Relaxed structures from a DFT study of interstitial Ga in InGaZnO4 (P2/m); Ga and Zn ordered in rows

They can include metastable forms, forms that only their symmetry keeps from distorting, and reference structures, such as a clean host or a free molecule. Many lattices were held, and may come from another functional. Learned potentials proposed many of the starting structures, and made any amorphous part.

A supercell with the defect (25 Ga, 24 In, 96 O and 24 Zn atoms, charge +3), relaxed in r2SCAN:
169
Lattice="-6.6269 -7.6318 8.5523 -6.6422 7.5823 -8.6074 -3.3892 -9.5682 -8.6349" pbc="T T T"
Ga -10.081 -2.099 -17.104
O -9.989 -1.929 -15.062
Ga -8.351 -2.941 -14.665
O -6.687 -5.781 -12.809
O -8.385 -2.891 -12.775
O -9.997 -5.761 -12.693
O -11.61 -2.881 -12.665
O -9.98 -0.107 -12.736
O -8.329 2.784 -12.664
In -11.649 -4.809 -11.659
In -8.349 -4.828 -11.676
In -6.687 -1.942 -11.627
In -8.325 0.894 -11.602
In -10.002 -1.974 -11.549
O -11.68 -6.754 -10.706
O -6.721 -3.88 -10.65
O -8.348 -1.017 -10.606
O -8.351 -6.722 -10.545
O -9.994 -3.883 -10.521
Zn -4.963 -6.751 -8.816
Zn -11.65 -6.737 -8.726
Zn -6.673 -3.879 -8.663
Ga -13.356 -9.609 -8.577
Ga -6.744 -9.569 -8.603
Ga -8.345 -6.725 -8.601
Ga -10.018 -3.878 -8.578
Zn -8.327 -1.014 -8.63
Ga -5.029 -0.991 -8.585
Ga -6.681 1.843 -8.565
Ga -8.322 4.662 -8.576
O -6.691 -7.678 -8.463
Ga -14.904 -6.648 -8.501
O -13.355 -7.719 -8.364
O -8.394 -4.844 -8.392
O -10.07 -1.977 -8.4
O -6.7 3.729 -8.38
O -9.956 -7.655 -8.324
O -11.626 -4.812 -8.314
O -4.956 -4.843 -8.343
O -6.62 -1.942 -8.286
O -8.316 0.944 -8.262
O -13.401 -9.647 -6.514
O -6.724 -9.601 -6.514
O -15.075 -6.78 -6.517
O -8.359 -6.768 -6.484
O -10.039 -3.888 -6.467
O -3.413 -3.863 -6.462
O -8.331 4.717 -6.468
O -9.978 -9.563 -6.399
O -11.603 -6.702 -6.362
O -4.891 -6.732 -6.431
O -6.592 -3.845 -6.364
O -11.689 -1.021 -6.385
O -8.264 -0.979 -6.36
O -5.044 -1.006 -6.437
O -6.707 1.843 -6.428
O -13.253 -3.847 -6.345
O -4.939 4.776 -6.313
Ga -8.35 -10.504 -6.171
Ga -9.988 -7.672 -6.188
Ga -11.641 -4.822 -6.16
Ga -4.987 -4.83 -6.184
Ga -6.639 -1.95 -6.159
Ga -8.306 0.904 -6.158
O -9.939 1.889 -6.236
Zn -11.672 -10.534 -6.064
Zn -13.299 -7.692 -6.081
Zn -6.646 -7.661 -6.116
Zn -8.323 -4.816 -6.118
Zn -9.966 -1.958 -6.094
Zn -5.081 -10.542 -5.986
Ga -3.347 -7.656 -5.98
Zn -3.365 -1.94 -6.025
Zn -5.007 0.918 -6.027
Zn -6.64 3.771 -6.031
O -6.68 -13.3 -4.256
O -9.972 -13.154 -4.219
O -8.326 -10.479 -4.237
O -10 -7.682 -4.249
O -11.646 -4.825 -4.218
O -4.997 -4.837 -4.243
O -6.666 -1.938 -4.217
O -8.295 0.875 -4.201
O -11.658 -10.492 -4.106
O -13.316 -7.671 -4.12
O -6.628 -7.655 -4.139
O -8.314 -4.798 -4.139
O -3.342 -1.952 -4.05
O -9.916 -1.94 -4.092
O -11.682 0.945 -3.987
O -4.982 0.928 -4.049
In -8.341 -6.727 -3.176
In -6.663 -3.842 -3.171
In -11.648 -1.132 -3.219
In -9.857 1.949 -3.246
In -11.669 -12.398 -3.092
In -8.33 -12.371 -3.096
In -9.994 -9.56 -3.09
In -6.676 -9.538 -3.079
In -11.646 -6.73 -3.106
In -5.014 -6.703 -3.101
In -13.312 -3.906 -3.096
In -9.965 -3.894 -3.087
In -3.366 -3.858 -3.062
In -8.308 -1.001 -3.053
In -5.01 -0.997 -3.057
In -1.718 -1.015 -2.995
In -6.621 1.878 -3.047
In -3.361 1.874 -3.01
O -11.583 -14.424 -2.267
O -6.685 -11.445 -2.076
O -8.342 -8.595 -2.078
O -9.977 -5.806 -2.086
O -11.649 -2.959 -2.104
O -5.052 -2.934 -2.06
O -6.692 -0.05 -2.054
O -9.986 -11.468 -1.971
O -11.65 -8.616 -1.978
O -13.301 -5.787 -1.957
O -3.399 -5.767 -2.042
O -6.676 -5.745 -2.042
O -8.303 -2.914 -1.964
O -8.139 -14.207 -1.911
O -5.029 -8.557 -1.914
O -1.696 -2.905 -1.898
O -3.337 -0.041 -1.895
O -10.175 0.074 -1.911
Zn -12.01 1.158 -1.744
Ga -6.682 -5.734 -0.191
Zn -6.65 -11.438 -0.102
Zn -8.333 -8.61 -0.103
Zn -9.993 -5.761 -0.112
Zn -3.367 -5.737 -0.082
Zn -11.633 -2.941 -0.129
Zn -4.993 -2.869 -0.094
Zn -6.655 -0.021 -0.071
O -9.825 -15.41 -0.037
Ga -10.011 -11.459 -0.031
Ga -5.03 -8.583 0.013
Ga -8.344 -2.901 -0.029
O -10.042 -9.584 0.148
O -8.379 -1.011 0.109
O -8.371 -12.386 0.216
O -11.692 -6.746 0.169
O -6.714 -3.912 0.241
O -1.686 -0.985 0.215
O -6.616 -9.513 0.319
O -5.122 -6.674 0.289
O -8.215 -6.636 0.341
O -9.941 -3.828 0.268
O -3.297 -3.819 0.338
O -11.64 -0.973 0.278
O -4.948 -0.94 0.299
O -8.375 -2.868 2.09
O -8.29 -8.607 2.189
O -9.945 -5.712 2.206
O -4.904 -2.809 2.222
Ga -6.665 -9.549 2.426
Ga -8.373 -6.735 2.356
Ga -9.951 -3.833 2.438
Ga -3.306 -3.789 2.439
Zn -6.635 -3.728 2.39
Zn -8.332 -12.376 2.528
Zn -5.006 -6.669 2.482
O -6.77 -5.738 2.561
O -8.491 -6.852 4.345
O -6.71 -9.552 4.385
In -6.883 -5.598 4.781
O -6.638 -7.845 6.693
